Relaxed structures from a DFT study of the D022 Al3Ti(112) / 7.3 F atoms per nm² / D022 Al3Ti(112) junction

They can include metastable forms and reference structures, such as a clean host or a free molecule. Learned potentials proposed many of the starting structures, and made any amorphous part.

The stack (Al87F6Ti29), relaxed in r2SCAN under constraints:
122
Lattice="7.4091 0 0 -2.9722 11.0895 0 0 0 34" pbc="T T F"
Ti 3.45 0.272 6.5
Al 0.732 1.196 6.5
Al 5.424 2.12 6.5
Al 2.707 3.045 6.5
Ti -0.011 3.969 6.5
Al 4.681 4.893 6.5
Al 1.964 5.817 6.5
Al -0.754 6.741 6.5
Ti 3.938 7.665 6.5
Al 1.221 8.589 6.5
Al -1.497 9.513 6.5
Al 3.195 10.438 6.5
Al 5.18 0.403 8.786
Al 2.463 1.327 8.786
Al -0.255 2.251 8.786
Ti 4.437 3.175 8.786
Al 1.72 4.099 8.786
Al -0.998 5.023 8.786
Al 3.694 5.947 8.786
Ti 0.976 6.871 8.786
Al -1.741 7.796 8.786
Al 2.951 8.72 8.786
Al 0.233 9.644 8.786
Ti -2.484 10.568 8.786
Al 6.901 0.547 11.063
Al 4.185 1.475 11.068
Ti 1.469 2.392 11.113
Al 6.168 3.319 11.094
Al 3.449 4.232 11.09
Al 0.725 5.156 11.093
Ti 5.431 6.074 11.089
Al 2.723 6.989 11.054
Al -0.007 7.921 11.067
Al 4.681 8.84 11.069
Ti 1.968 9.772 11.064
Al -0.764 10.703 11.057
Al 1.215 0.691 13.343
Al 1.737 8.025 13.277
Al 3.655 9.914 13.303
Al 0.928 10.915 13.258
Ti 5.918 1.61 13.364
Al 3.192 2.533 13.4
Al 0.466 3.469 13.413
Al 5.16 4.376 13.416
Ti 2.454 5.289 13.389
Al -0.271 6.211 13.413
Al 4.419 7.122 13.364
Ti -0.999 8.947 13.362
Al 0.769 9.262 15.36
Al -2.068 10.152 15.459
Al 2.682 11.042 15.553
Ti 2.954 0.718 15.7
Al 0.222 1.727 15.673
Al 4.881 2.627 15.685
Al 4.156 5.396 15.696
Al 1.374 6.2 15.665
Al -1.339 7.273 15.72
Ti 3.481 8.292 15.695
Al 2.182 3.544 15.781
Ti -0.566 4.451 15.768
F 1.511 7.846 16.49
F -0.905 8.126 17.392
F 3.642 8.768 17.645
Al -0.492 9.924 17.771
Al 4.63 0.824 17.934
Ti 4.232 10.664 17.889
Al 1.84 1.615 18.023
Al 6.604 2.593 18.02
Ti 3.845 3.454 18.028
Al 1.242 4.577 18.1
Al -1.412 5.291 18.163
F 1.045 9.288 18.429
F 4.738 6.534 18.502
F 1.837 6.385 18.569
Al -1.454 10.777 20.235
Al 6.241 0.621 20.258
Al 3.493 1.541 20.314
Ti 0.782 2.561 20.332
Al 5.471 3.408 20.329
Al 2.028 7.08 20.292
Al 2.841 4.27 20.446
Ti 1.27 9.896 20.354
Al -0.048 5.215 20.527
Ti 4.717 6.209 20.488
Al 3.931 8.968 20.473
Al -0.562 7.882 20.564
Al 0.53 0.776 22.618
Ti 5.215 1.695 22.61
Ti 1.761 5.418 22.621
Ti -1.717 9.098 22.648
Al 2.507 2.624 22.66
Al -0.202 3.521 22.692
Al 4.503 4.455 22.699
Al 3.729 7.256 22.726
Al 1.046 8.186 22.697
Al 2.988 10.056 22.68
Al 0.258 10.951 22.659
Al -0.962 6.324 22.763
Ti 2.252 0.911 24.967
Al -0.465 1.836 24.967
Al 4.227 2.76 24.967
Al 1.509 3.684 24.967
Ti -1.208 4.608 24.967
Al 3.484 5.532 24.967
Al 0.766 6.456 24.967
Al -1.951 7.38 24.967
Ti 2.741 8.304 24.967
Al 0.023 9.229 24.967
Al -2.694 10.153 24.967
Al 1.998 11.077 24.967
Ti 6.7 0.118 27.253
Al 3.983 1.042 27.253
Al 1.265 1.966 27.253
Al 5.957 2.89 27.253
Ti 3.24 3.814 27.253
Al 0.522 4.738 27.253
Al 5.214 5.662 27.253
Al 2.497 6.587 27.253
Ti -0.221 7.511 27.253
Al 4.471 8.435 27.253
Al 1.753 9.359 27.253
Al -0.964 10.283 27.253

The stack (Al87F6Ti29), relaxed in r2SCAN under constraints:
122
Lattice="7.4091 0 0 -2.9722 11.0895 0 0 0 34" pbc="T T F"
Ti 3.45 0.272 6.5
Al 0.732 1.196 6.5
Al 5.424 2.12 6.5
Al 2.707 3.045 6.5
Ti -0.011 3.969 6.5
Al 4.681 4.893 6.5
Al 1.964 5.817 6.5
Al -0.754 6.741 6.5
Ti 3.938 7.665 6.5
Al 1.221 8.589 6.5
Al -1.497 9.513 6.5
Al 3.195 10.438 6.5
Al 5.18 0.403 8.786
Al 2.463 1.327 8.786
Al -0.255 2.251 8.786
Ti 4.437 3.175 8.786
Al 1.72 4.099 8.786
Al -0.998 5.023 8.786
Al 3.694 5.947 8.786
Ti 0.976 6.871 8.786
Al -1.741 7.796 8.786
Al 2.951 8.72 8.786
Al 0.233 9.644 8.786
Ti -2.484 10.568 8.786
Al 0.734 5.143 11.028
Al 2.708 6.985 11.026
Al 6.898 0.548 11.06
Al 4.189 1.458 11.068
Ti 1.475 2.378 11.091
Al 6.169 3.317 11.086
Al 3.45 4.229 11.073
Ti 5.408 6.086 11.09
Al -0.057 7.957 11.09
Al 4.676 8.837 11.082
Ti 1.972 9.755 11.142
Al -0.764 10.704 11.072
Al -0.239 6.121 13.209
Al 1.216 0.702 13.331
Ti 2.412 5.272 13.339
Al 4.315 7.211 13.344
Al 1.695 7.997 13.252
Al 3.729 9.981 13.343
Al 0.963 10.946 13.289
Ti 5.924 1.632 13.362
Al 3.188 2.532 13.372
Al 0.48 3.435 13.36
Al 5.151 4.402 13.398
Ti -0.945 9.089 13.604
F 4.85 7.258 15.129
F 1.327 8.285 15.08
F 3.427 9.655 15.162
Al 5.526 0.07 15.643
Al 0.266 1.741 15.643
Al 4.79 2.784 15.627
Al 2.134 3.632 15.637
Ti -0.478 4.444 15.627
Al 4.161 5.57 15.621
Al 1.516 6.558 15.644
F -0.916 9.55 15.634
Ti 2.857 0.504 15.657
F -0.362 6.658 16.052
F 4.57 8.748 17.096
Ti -0.868 9.193 17.823
Ti 5.997 1.656 17.897
Al 3.257 2.601 17.908
Al 0.516 3.539 17.916
Al 5.212 4.451 17.865
Ti 2.469 5.381 17.901
Al 1.102 10.903 17.939
Al 1.312 0.806 17.991
Al -0.217 6.259 17.983
Al 4.327 7.172 18.044
Al 1.671 8.118 18.106
Al 3.752 10.175 18.122
Al 4.271 1.56 20.207
Ti 1.565 2.5 20.206
Al 6.241 3.419 20.205
Al 3.525 4.349 20.19
Al 0.805 5.265 20.234
Ti 5.504 6.194 20.208
Ti 2.069 9.864 20.23
Al -0.674 10.821 20.238
Al 6.978 0.703 20.289
Al 2.773 7.096 20.281
Al 0.025 8.063 20.26
Al 4.776 8.963 20.291
Al 5.264 0.517 22.518
Al 2.549 1.437 22.511
Al -0.173 2.366 22.517
Ti 4.519 3.284 22.477
Al 1.808 4.206 22.512
Al -0.912 5.122 22.51
Al 3.779 6.041 22.526
Ti 1.06 6.97 22.516
Al -1.653 7.894 22.534
Al 3.035 8.828 22.535
Al 0.315 9.746 22.517
Ti -2.392 10.672 22.513
Ti 3.537 0.374 24.803
Al 0.82 1.298 24.803
Al 5.512 2.222 24.803
Al 2.794 3.146 24.803
Ti 0.077 4.07 24.803
Al 4.769 4.994 24.803
Al 2.051 5.918 24.803
Al -0.666 6.843 24.803
Ti 4.025 7.767 24.803
Al 1.308 8.691 24.803
Al -1.409 9.615 24.803
Al 3.282 10.539 24.803
Al 1.807 0.243 27.089
Ti 6.499 1.167 27.089
Al 3.781 2.092 27.089
Al 1.064 3.016 27.089
Al 5.756 3.94 27.089
Ti 3.038 4.864 27.089
Al 0.321 5.788 27.089
Al 5.013 6.712 27.089
Al 2.295 7.636 27.089
Ti -0.422 8.56 27.089
Al 4.27 9.485 27.089
Al 1.552 10.409 27.089

The stack (Al87F6Ti29), relaxed in r2SCAN under constraints:
122
Lattice="7.4091 0 0 -2.9722 11.0895 0 0 0 34" pbc="T T F"
Ti 3.45 0.272 6.5
Al 0.732 1.196 6.5
Al 5.424 2.12 6.5
Al 2.707 3.045 6.5
Ti -0.011 3.969 6.5
Al 4.681 4.893 6.5
Al 1.964 5.817 6.5
Al -0.754 6.741 6.5
Ti 3.938 7.665 6.5
Al 1.221 8.589 6.5
Al -1.497 9.513 6.5
Al 3.195 10.438 6.5
Al 5.18 0.403 8.786
Al 2.463 1.327 8.786
Al -0.255 2.251 8.786
Ti 4.437 3.175 8.786
Al 1.72 4.099 8.786
Al -0.998 5.023 8.786
Al 3.694 5.947 8.786
Ti 0.976 6.871 8.786
Al -1.741 7.796 8.786
Al 2.951 8.72 8.786
Al 0.233 9.644 8.786
Ti -2.484 10.568 8.786
Al 2.708 6.998 11.047
Al 6.912 0.544 11.091
Al 4.189 1.464 11.092
Ti 1.485 2.382 11.107
Al 6.173 3.308 11.089
Al 3.451 4.226 11.098
Al 0.735 5.143 11.072
Ti 5.428 6.065 11.057
Al -0.01 7.923 11.056
Al 4.676 8.851 11.069
Ti 1.964 9.783 11.076
Al -0.754 10.709 11.087
Al -0.266 6.194 13.317
Al 4.432 7.108 13.299
Al 1.716 8.048 13.287
Ti -1.017 8.976 13.333
Al 1.231 0.668 13.409
Ti 5.925 1.606 13.413
Al 3.204 2.513 13.412
Al 0.503 3.432 13.385
Al 5.176 4.363 13.387
Ti 2.445 5.303 13.421
Al 3.678 9.925 13.354
Al 0.964 10.857 13.362
Al -1.302 7.24 15.531
Al 0.739 9.132 15.47
Ti -0.518 4.459 15.645
Ti 3.443 8.165 15.559
Al 0.259 1.744 15.722
Al 4.91 2.688 15.704
Al 2.194 3.583 15.725
Al 4.174 5.395 15.688
Al 1.26 6.468 15.684
Al -2.027 10.054 15.653
Al 2.73 10.972 15.71
Ti 2.996 0.735 15.786
F 3.183 7.985 17.477
F 1.456 6.366 17.833
Al -0.074 10.186 17.948
Al 4.813 1.105 18.012
Ti 3.99 3.732 18.038
Al 1.309 4.521 18.049
Ti 0.067 0.096 18.064
Al 2.095 1.813 18.13
Al -0.718 2.917 18.053
Al 3.434 6.414 18.215
F 5.151 6.786 18.597
F -0.513 8.556 18.554
F 1.573 9.716 18.595
F 4.51 9.372 18.785
Al 6.489 1.074 20.403
Al 3.778 1.992 20.419
Ti 1.038 2.957 20.391
Al 5.718 3.837 20.446
Al 3.03 4.75 20.427
Al -0.278 8.238 20.391
Al 1.858 0.188 20.452
Ti 1.553 10.336 20.522
Al 0.297 5.629 20.61
Ti 4.957 6.579 20.578
Al 4.237 9.374 20.567
Al 2.339 7.477 20.666
Ti -1.402 9.476 22.649
Al 0.801 1.184 22.749
Ti 5.495 2.096 22.727
Al 3.509 0.277 22.791
Al 2.781 3.023 22.756
Al 0.066 3.931 22.78
Al 4.755 4.839 22.796
Ti 2.053 5.779 22.798
Al -0.675 6.717 22.831
Al 1.287 8.577 22.807
Al 3.269 10.447 22.795
Al 4.024 7.634 22.856
Al 5.258 0.379 25.077
Ti 2.541 1.303 25.077
Al -0.176 2.227 25.077
Al 4.515 3.151 25.077
Al 1.798 4.075 25.077
Ti -0.919 4.999 25.077
Al 3.772 5.923 25.077
Al 1.055 6.848 25.077
Al -1.662 7.772 25.077
Ti 3.029 8.696 25.077
Al 0.312 9.62 25.077
Al -2.405 10.544 25.077
Ti 6.989 0.509 27.363
Al 4.271 1.433 27.363
Al 1.554 2.357 27.363
Al 6.246 3.281 27.363
Ti 3.528 4.206 27.363
Al 0.811 5.13 27.363
Al 5.503 6.054 27.363
Al 2.785 6.978 27.363
Ti 0.068 7.902 27.363
Al 4.76 8.826 27.363
Al 2.042 9.75 27.363
Al -0.675 10.674 27.363

The stack (Al87F6Ti29), relaxed in r2SCAN under constraints:
122
Lattice="7.4091 0 0 -2.9722 11.0895 0 0 0 34" pbc="T T F"
Ti 3.45 0.272 6.5
Al 0.732 1.196 6.5
Al 5.424 2.12 6.5
Al 2.707 3.045 6.5
Ti -0.011 3.969 6.5
Al 4.681 4.893 6.5
Al 1.964 5.817 6.5
Al -0.754 6.741 6.5
Ti 3.938 7.665 6.5
Al 1.221 8.589 6.5
Al -1.497 9.513 6.5
Al 3.195 10.438 6.5
Al 5.18 0.403 8.786
Al 2.463 1.327 8.786
Al -0.255 2.251 8.786
Ti 4.437 3.175 8.786
Al 1.72 4.099 8.786
Al -0.998 5.023 8.786
Al 3.694 5.947 8.786
Ti 0.976 6.871 8.786
Al -1.741 7.796 8.786
Al 2.951 8.72 8.786
Al 0.233 9.644 8.786
Ti -2.484 10.568 8.786
Al 6.906 0.544 11.066
Al 4.185 1.476 11.067
Ti 1.468 2.39 11.112
Al 6.167 3.319 11.087
Al 3.439 4.241 11.105
Al 0.727 5.151 11.089
Ti 5.428 6.075 11.074
Al 2.714 6.994 11.065
Al 0 7.916 11.062
Al 4.678 8.84 11.068
Ti 1.97 9.774 11.065
Al -0.76 10.706 11.061
Al 4.4 7.135 13.341
Al 1.736 8.05 13.312
Ti -0.986 8.949 13.332
Al 3.678 9.919 13.323
Al 0.949 10.905 13.269
Al 1.22 0.681 13.363
Ti 5.926 1.61 13.356
Al 3.193 2.535 13.395
Al 0.473 3.462 13.41
Al 5.165 4.385 13.387
Al -0.245 6.204 13.384
Ti 2.427 5.314 13.459
Al 0.701 9.285 15.398
Al -1.371 7.201 15.533
Al -1.984 10.064 15.536
Al 2.69 11.037 15.537
Al 4.158 5.358 15.642
Ti 2.96 0.747 15.693
Al 0.225 1.701 15.684
Al 4.9 2.627 15.676
Ti -0.565 4.459 15.733
Al 2.18 3.509 15.755
Ti 3.514 8.3 15.756
Al 1.404 6.217 15.992
F 1.429 8.026 16.547
F 3.588 8.845 17.69
F 1.939 6.102 17.792
Al -0.492 10.087 17.847
Al 4.657 0.829 17.925
Ti 4.258 10.719 17.911
Al 1.874 1.676 18.043
Al 6.581 2.625 18.028
Ti 3.879 3.513 18.023
Al 1.174 4.422 18.082
Al -1.401 5.407 18.085
F -0.672 8.358 18.364
F 1.249 9.86 18.411
F 4.802 6.683 18.461
Al 6.318 0.817 20.275
Al 3.584 1.735 20.323
Ti 0.851 2.733 20.333
Al 5.543 3.617 20.33
Al -0.494 8.105 20.253
Al -1.369 11 20.298
Al 2.865 4.495 20.411
Ti 1.371 10.102 20.449
Al 0.076 5.44 20.452
Ti 4.757 6.386 20.458
Al 2.105 7.337 20.514
Al 4.028 9.163 20.487
Al 0.614 0.964 22.637
Ti 5.302 1.885 22.62
Ti -1.599 9.262 22.586
Al 3.314 0.06 22.693
Al 2.587 2.813 22.662
Al -0.136 3.734 22.672
Al 4.572 4.648 22.692
Ti 1.84 5.596 22.659
Al -0.871 6.518 22.709
Al 3.818 7.44 22.744
Al 1.101 8.37 22.722
Al 3.087 10.225 22.706
Al 5.061 0.177 24.975
Ti 2.343 1.101 24.975
Al -0.374 2.025 24.975
Al 4.318 2.949 24.975
Al 1.6 3.873 24.975
Ti -1.117 4.798 24.975
Al 3.575 5.722 24.975
Al 0.857 6.646 24.975
Al -1.86 7.57 24.975
Ti 2.832 8.494 24.975
Al 0.114 9.418 24.975
Al -2.603 10.342 24.975
Ti 6.791 0.307 27.261
Al 4.074 1.231 27.261
Al 1.356 2.156 27.261
Al 6.048 3.08 27.261
Ti 3.331 4.004 27.261
Al 0.613 4.928 27.261
Al 5.305 5.852 27.261
Al 2.588 6.776 27.261
Ti -0.13 7.7 27.261
Al 4.562 8.624 27.261
Al 1.845 9.549 27.261
Al -0.873 10.473 27.261

The stack (Al87F6Ti29), relaxed in r2SCAN under constraints:
122
Lattice="7.4091 0 0 -2.9722 11.0895 0 0 0 34" pbc="T T F"
Ti 3.45 0.272 6.5
Al 0.732 1.196 6.5
Al 5.424 2.12 6.5
Al 2.707 3.045 6.5
Ti -0.011 3.969 6.5
Al 4.681 4.893 6.5
Al 1.964 5.817 6.5
Al -0.754 6.741 6.5
Ti 3.938 7.665 6.5
Al 1.221 8.589 6.5
Al -1.497 9.513 6.5
Al 3.195 10.438 6.5
Al 5.18 0.403 8.786
Al 2.463 1.327 8.786
Al -0.255 2.251 8.786
Ti 4.437 3.175 8.786
Al 1.72 4.099 8.786
Al -0.998 5.023 8.786
Al 3.694 5.947 8.786
Ti 0.976 6.871 8.786
Al -1.741 7.796 8.786
Al 2.951 8.72 8.786
Al 0.233 9.644 8.786
Ti -2.484 10.568 8.786
Al 4.671 8.834 11.045
Al 6.903 0.54 11.052
Al 4.185 1.449 11.075
Ti 1.474 2.396 11.102
Al 6.172 3.301 11.075
Al 3.447 4.236 11.066
Al 0.718 5.17 11.101
Ti 5.402 6.079 11.117
Al 2.72 6.999 11.084
Al -0.024 7.909 11.081
Ti 1.958 9.752 11.103
Al -0.768 10.707 11.055
Al 1.218 0.741 13.327
Ti 2.491 5.262 13.331
Al 3.716 9.952 13.252
Al 0.997 10.875 13.313
Ti 5.937 1.576 13.366
Al 3.202 2.52 13.381
Al 0.459 3.478 13.392
Al 5.173 4.364 13.362
Al -0.311 6.249 13.402
Al 1.689 8.018 13.369
Ti -1.014 9.062 13.387
Al 4.416 7.204 13.534
F 1.339 8.083 15.345
F -0.931 9.562 15.385
Ti 2.853 0.617 15.616
Al 5.478 0.044 15.651
Al 0.176 1.747 15.68
Al 4.802 2.754 15.667
Al 2.143 3.561 15.687
Ti -0.479 4.587 15.726
Al 4.226 5.431 15.67
Al 1.673 6.302 15.722
Ti -0.878 7.561 15.73
F 3.221 9.56 16.219
F 4.909 7.849 16.816
F 0.092 8.405 17.352
F -2.221 9.984 17.791
Al 1.164 0.68 17.958
Ti 5.842 1.591 17.998
Al 3.156 2.475 17.987
Al 0.449 3.369 18.008
Al 5.077 4.305 18.01
Al 3.396 10.003 18.006
Ti 2.388 5.208 18.086
Al -0.307 5.944 18.13
Al 0.774 10.89 18.093
Al 4.303 6.965 18.22
Al 1.613 7.868 18.255
Al 6.848 0.463 20.316
Al 4.167 1.383 20.32
Ti 1.438 2.24 20.306
Al 6.138 3.212 20.316
Al 3.399 4.122 20.347
Ti 1.956 9.645 20.286
Al 0.691 5.03 20.395
Ti 5.386 5.95 20.396
Al -0.128 7.861 20.363
Al 4.579 8.67 20.43
Al -0.735 10.626 20.415
Al 2.631 6.834 20.456
Al 5.138 0.28 22.621
Al 2.428 1.202 22.643
Al -0.302 2.114 22.625
Ti 4.402 3.044 22.618
Al 2.894 8.588 22.649
Ti -2.511 10.432 22.589
Al 1.682 3.949 22.654
Al -1.036 4.877 22.652
Al 3.654 5.809 22.673
Ti 0.918 6.722 22.655
Al -1.78 7.66 22.676
Al 0.198 9.503 22.663
Ti 3.403 0.133 24.936
Al 0.686 1.057 24.936
Al 5.378 1.981 24.936
Al 2.66 2.905 24.936
Ti -0.057 3.829 24.936
Al 4.635 4.754 24.936
Al 1.917 5.678 24.936
Al -0.8 6.602 24.936
Ti 3.891 7.526 24.936
Al 1.174 8.45 24.936
Al -1.543 9.374 24.936
Al 3.148 10.298 24.936
Al 1.673 0.003 27.223
Ti 6.365 0.927 27.223
Al 3.647 1.851 27.223
Al 0.93 2.775 27.223
Al 5.622 3.699 27.223
Ti 2.904 4.623 27.223
Al 0.187 5.547 27.223
Al 4.879 6.471 27.223
Al 2.161 7.396 27.223
Ti -0.556 8.32 27.223
Al 4.136 9.244 27.223
Al 1.418 10.168 27.223

The stack (Al87F6Ti29, net moment 0.1 μB), relaxed in r2SCAN under constraints:
122
Lattice="7.4091 0 0 -2.9722 11.0895 0 0 0 34" pbc="T T F"
Ti 3.45 0.272 6.5
Al 0.732 1.196 6.5
Al 5.424 2.12 6.5
Al 2.707 3.045 6.5
Ti -0.011 3.969 6.5
Al 4.681 4.893 6.5
Al 1.964 5.817 6.5
Al -0.754 6.741 6.5
Ti 3.938 7.665 6.5
Al 1.221 8.589 6.5
Al -1.497 9.513 6.5
Al 3.195 10.438 6.5
Al 5.18 0.403 8.786
Al 2.463 1.327 8.786
Al -0.255 2.251 8.786
Ti 4.437 3.175 8.786
Al 1.72 4.099 8.786
Al -0.998 5.023 8.786
Al 3.694 5.947 8.786
Ti 0.976 6.871 8.786
Al -1.741 7.796 8.786
Al 2.951 8.72 8.786
Al 0.233 9.644 8.786
Ti -2.484 10.568 8.786
Al 6.892 0.585 11.027
Al 0.727 5.157 11.048
Al 2.705 6.997 11.018
Al 4.192 1.465 11.059
Ti 1.488 2.389 11.084
Al 6.176 3.324 11.067
Al 3.456 4.236 11.058
Ti 5.419 6.079 11.073
Al -0.05 7.945 11.117
Al 4.681 8.836 11.116
Ti 1.975 9.762 11.144
Al -0.753 10.711 11.064
Al 1.23 0.736 13.319
Ti 5.935 1.66 13.34
Ti 2.449 5.256 13.308
Al -0.226 6.114 13.312
Al 4.325 7.073 13.308
Al 1.679 8.025 13.273
Al 3.684 10.1 13.29
Al 0.98 10.963 13.3
Al 3.218 2.546 13.353
Al 0.498 3.441 13.351
Al 5.187 4.409 13.375
Ti -0.975 9.122 13.579
F 5.16 7.909 14.627
F 1.335 8.208 15.138
F 3.404 9.663 15.066
Al 5.52 0.066 15.638
Al 0.234 1.735 15.64
Al 4.819 2.741 15.64
Al 2.144 3.556 15.635
Ti -0.456 4.437 15.623
Al 4.109 5.371 15.623
Al 1.557 6.455 15.599
Ti 2.861 0.522 15.667
F -0.891 9.695 15.661
F -1.169 7.365 16.817
F 4.431 8.814 17.086
Ti -0.85 9.211 17.77
Ti 5.993 1.646 17.919
Al 3.269 2.595 17.934
Al 0.528 3.498 17.923
Al 5.236 4.422 17.905
Ti 2.451 5.387 17.9
Al 4.436 7.104 17.87
Al 1.301 0.81 17.999
Al -0.208 6.222 17.96
Al 1.116 10.899 17.952
Al 1.691 8.115 18.114
Al 3.744 10.177 18.14
Al 4.262 1.542 20.222
Ti 1.561 2.476 20.223
Al 6.235 3.401 20.227
Al 3.502 4.337 20.203
Al 0.796 5.254 20.239
Ti 5.478 6.159 20.221
Al 0.014 8.02 20.218
Ti 2.064 9.847 20.243
Al -0.682 10.8 20.24
Al 6.97 0.688 20.301
Al 2.794 7.084 20.255
Al 4.768 8.93 20.277
Al 5.256 0.495 22.527
Al 2.542 1.413 22.517
Al -0.18 2.346 22.528
Ti 4.507 3.263 22.488
Al 1.797 4.188 22.516
Al -0.924 5.105 22.514
Al 3.767 6.025 22.525
Ti 1.047 6.953 22.508
Al -1.659 7.875 22.528
Al 3.031 8.802 22.532
Al 0.307 9.721 22.514
Ti -2.398 10.652 22.517
Ti 3.528 0.354 24.805
Al 0.811 1.278 24.805
Al 5.503 2.203 24.805
Al 2.785 3.127 24.805
Ti 0.068 4.051 24.805
Al 4.76 4.975 24.805
Al 2.042 5.899 24.805
Al -0.675 6.823 24.805
Ti 4.017 7.747 24.805
Al 1.299 8.671 24.805
Al -1.418 9.596 24.805
Al 3.274 10.52 24.805
Al 1.798 0.224 27.091
Ti 6.49 1.148 27.091
Al 3.773 2.072 27.091
Al 1.055 2.996 27.091
Al 5.747 3.92 27.091
Ti 3.029 4.845 27.091
Al 0.312 5.769 27.091
Al 5.004 6.693 27.091
Al 2.286 7.617 27.091
Ti -0.431 8.541 27.091
Al 4.261 9.465 27.091
Al 1.543 10.389 27.091

The stack (Al87F6Ti29, net moment 0.2 μB), relaxed in r2SCAN under constraints:
122
Lattice="7.4091 0 0 -2.9722 11.0895 0 0 0 34" pbc="T T F"
Ti 3.45 0.272 6.5
Al 0.732 1.196 6.5
Al 5.424 2.12 6.5
Al 2.707 3.045 6.5
Ti -0.011 3.969 6.5
Al 4.681 4.893 6.5
Al 1.964 5.817 6.5
Al -0.754 6.741 6.5
Ti 3.938 7.665 6.5
Al 1.221 8.589 6.5
Al -1.497 9.513 6.5
Al 3.195 10.438 6.5
Al 5.18 0.403 8.786
Al 2.463 1.327 8.786
Al -0.255 2.251 8.786
Ti 4.437 3.175 8.786
Al 1.72 4.099 8.786
Al -0.998 5.023 8.786
Al 3.694 5.947 8.786
Ti 0.976 6.871 8.786
Al -1.741 7.796 8.786
Al 2.951 8.72 8.786
Al 0.233 9.644 8.786
Ti -2.484 10.568 8.786
Al 6.888 0.593 11.011
Al 4.683 8.846 11.039
Al 4.181 1.455 11.073
Ti 1.484 2.389 11.094
Al 6.164 3.315 11.072
Al 3.438 4.24 11.078
Al 0.724 5.155 11.053
Ti 5.406 6.07 11.09
Al 2.724 6.997 11.064
Al -0.055 7.927 11.108
Ti 1.974 9.749 11.125
Al -0.77 10.718 11.057
Al 3.661 10.102 13.186
Al 1.213 0.739 13.317
Al -0.27 6.121 13.323
Al 1.644 8.025 13.271
Al 0.992 10.888 13.327
Ti 5.916 1.581 13.381
Al 3.192 2.518 13.37
Al 0.451 3.417 13.381
Al 5.17 4.342 13.389
Ti 2.389 5.26 13.361
Al 4.363 7.011 13.421
Ti -0.976 9.14 13.485
F 4.326 8.722 14.243
F -1.215 7.305 14.466
F 1.507 8.196 15.152
F -0.892 9.628 15.63
Al 5.451 0.043 15.675
Ti 2.797 0.484 15.657
Al 0.174 1.703 15.671
Al 4.761 2.716 15.662
Al 2.086 3.526 15.663
Ti -0.508 4.413 15.672
Al 4.055 5.34 15.663
Al 1.511 6.445 15.697
F 3.328 9.644 16.272
F 5.079 7.951 16.677
Ti -0.98 9.095 17.699
Al 3.178 2.552 17.95
Al 5.148 4.424 17.922
Al -0.272 6.173 17.922
Al 1.197 0.735 17.991
Ti 5.893 1.663 17.956
Al 0.456 3.46 17.952
Ti 2.408 5.289 17.965
Al 4.277 7.088 17.992
Al 3.628 10.118 18.031
Al 0.955 10.925 17.997
Al 1.605 8.043 18.116
Al 4.155 1.484 20.236
Ti 1.447 2.408 20.23
Al 6.132 3.341 20.231
Al 3.406 4.262 20.234
Al 0.68 5.194 20.227
Ti 5.377 6.097 20.236
Al -0.098 7.966 20.22
Al 4.644 8.851 20.173
Ti 1.945 9.788 20.215
Al -0.785 10.728 20.237
Al 6.855 0.615 20.276
Al 2.662 7.004 20.299
Al 5.142 0.42 22.521
Al 2.422 1.343 22.52
Al -0.297 2.27 22.522
Ti 4.395 3.188 22.496
Al 1.677 4.118 22.519
Al -1.039 5.036 22.516
Al 3.652 5.955 22.54
Ti 0.927 6.884 22.512
Al -1.782 7.811 22.508
Al 2.908 8.734 22.518
Al 0.19 9.651 22.509
Ti -2.515 10.575 22.488
Ti 3.409 0.285 24.802
Al 0.692 1.209 24.802
Al 5.384 2.133 24.802
Al 2.666 3.058 24.802
Ti -0.051 3.982 24.802
Al 4.641 4.906 24.802
Al 1.923 5.83 24.802
Al -0.794 6.754 24.802
Ti 3.898 7.678 24.802
Al 1.18 8.602 24.802
Al -1.537 9.526 24.802
Al 3.155 10.451 24.802
Al 1.679 0.155 27.088
Ti 6.371 1.079 27.088
Al 3.654 2.003 27.088
Al 0.936 2.927 27.088
Al 5.628 3.851 27.088
Ti 2.911 4.775 27.088
Al 0.193 5.7 27.088
Al 4.885 6.624 27.088
Al 2.168 7.548 27.088
Ti -0.55 8.472 27.088
Al 4.142 9.396 27.088
Al 1.424 10.32 27.088

One of the parted halves (Al42F6Ti14), relaxed in r2SCAN with the first 24 atoms held:
62
Lattice="7.4091 0 0 -2.9722 11.0895 0 0 0 34" pbc="T T F"
Ti 3.45 0.272 6.5
Al 0.732 1.196 6.5
Al 5.424 2.12 6.5
Al 2.707 3.045 6.5
Ti -0.011 3.969 6.5
Al 4.681 4.893 6.5
Al 1.964 5.817 6.5
Al -0.754 6.741 6.5
Ti 3.938 7.665 6.5
Al 1.221 8.589 6.5
Al -1.497 9.513 6.5
Al 3.195 10.438 6.5
Al 5.18 0.403 8.786
Al 2.463 1.327 8.786
Al -0.255 2.251 8.786
Ti 4.437 3.175 8.786
Al 1.72 4.099 8.786
Al -0.998 5.023 8.786
Al 3.694 5.947 8.786
Ti 0.976 6.871 8.786
Al -1.741 7.796 8.786
Al 2.951 8.72 8.786
Al 0.233 9.644 8.786
Ti -2.484 10.568 8.786
Al 4.198 1.46 11.028
Al 6.169 3.31 11.049
Al 6.91 0.53 11.064
Ti 1.477 2.381 11.05
Al 3.434 4.25 11.07
Al 0.712 5.187 11.102
Ti 5.401 6.084 11.116
Al 2.708 7.013 11.131
Al -0.034 7.936 11.141
Al 4.69 8.838 11.071
Ti 1.99 9.753 11.072
Al -0.757 10.71 11.05
Al 0.991 10.859 13.206
Al 1.2 0.759 13.295
Al 3.224 2.495 13.281
Al 0.474 3.464 13.289
Al 5.206 4.364 13.316
Al 3.719 9.917 13.304
Ti 5.93 1.573 13.395
Ti 2.461 5.248 13.433
Al -0.318 6.271 13.431
Al 4.379 7.203 13.504
Al 1.674 8.075 13.461
Ti -0.99 9.135 13.66
Ti 2.912 0.47 15.425
Al 5.685 0.004 15.523
Al 4.87 2.817 15.618
Al 2.261 3.352 15.56
Ti -0.375 4.572 15.588
Al 4.358 5.438 15.604
F 1.655 8.146 15.643
F -0.956 9.776 15.567
Al 0.192 1.888 15.658
Al 1.84 6.429 15.767
F 6.99 0.42 16.701
F 1.428 10.73 16.653
F 0.524 5.918 16.839
F 3.285 6.336 16.862
